Relaxed point defects in Ba4ZrO6 (R-3c)

Each is one defect in a periodic cell, named by the atoms that it adds and removes. Nearby atoms may have rearranged, and its site needn't be the most stable one. Unless it was free, the lattice is the bulk crystal's, which may come from another functional.

One O vacancy (Ba24O35Zr6), relaxed in r2SCAN:
65
Lattice="5.2062 9.0174 0 10.4124 0 0 0 0 -12.9262" pbc="T T T"
Zr 10.408 0.009 -12.91
O 9.393 4.635 -12.049
O 12.146 5.84 -12.04
O 9.721 7.633 -12.016
Ba 5.184 3.011 -11.855
Ba 7.085 6.276 -11.852
Ba 12.286 8.778 -11.855
Ba 11.851 3.012 -11.839
O 1.725 0.212 -11.685
O 9.373 1.397 -11.684
O 4.508 7.433 -11.695
Zr 10.427 6.023 -10.778
O 6.199 1.597 -9.873
O 3.469 2.803 -9.861
O 5.88 4.599 -9.862
Ba 8.467 3.285 -9.826
Ba 3.764 0.003 -9.701
Ba 13.731 5.758 -9.7
Ba 5.225 8.985 -9.676
O 11.137 4.44 -9.583
O 8.689 6.214 -9.534
O 11.459 7.396 -9.53
Zr 5.201 3 -8.62
O 14.592 7.647 -7.696
O 6.89 8.898 -7.695
Ba 7.051 0.202 -7.554
Ba 6.685 5.963 -7.574
Ba 1.93 2.753 -7.513
Ba 10.417 5.939 -7.548
O 4.504 1.427 -7.351
O 6.924 3.219 -7.401
O 4.171 4.422 -7.376
Zr 5.243 8.901 -6.387
O 11.477 4.617 -5.519
O 8.687 5.799 -5.548
O 11.103 7.585 -5.548
Ba 5.243 3.029 -5.391
Ba 13.712 6.222 -5.368
Ba 8.574 8.783 -5.383
Ba 8.969 2.991 -5.326
O 8.693 0.205 -5.246
O 0.994 1.397 -5.237
O 5.915 7.393 -5.199
Zr 10.41 6.012 -4.309
O 4.173 1.618 -3.421
O 6.937 2.801 -3.387
O 4.525 4.613 -3.402
Ba 6.656 0.002 -3.232
Ba 10.403 0.016 -3.199
Ba 12.291 3.256 -3.221
Ba 7.098 5.76 -3.204
O 12.146 6.219 -3.062
O 9.375 7.42 -3.076
O 9.725 4.421 -3.05
Zr 5.203 3.01 -2.157
O 11.095 1.601 -1.247
O 6.245 7.631 -1.246
O 13.888 8.827 -1.247
Ba 3.325 0.257 -1.077
Ba 8.53 2.768 -1.07
Ba 3.754 6.023 -1.078
Ba 10.417 6.039 -1.081
O 5.883 1.413 -0.918
O 3.475 3.209 -0.926
O 6.24 4.404 -0.912
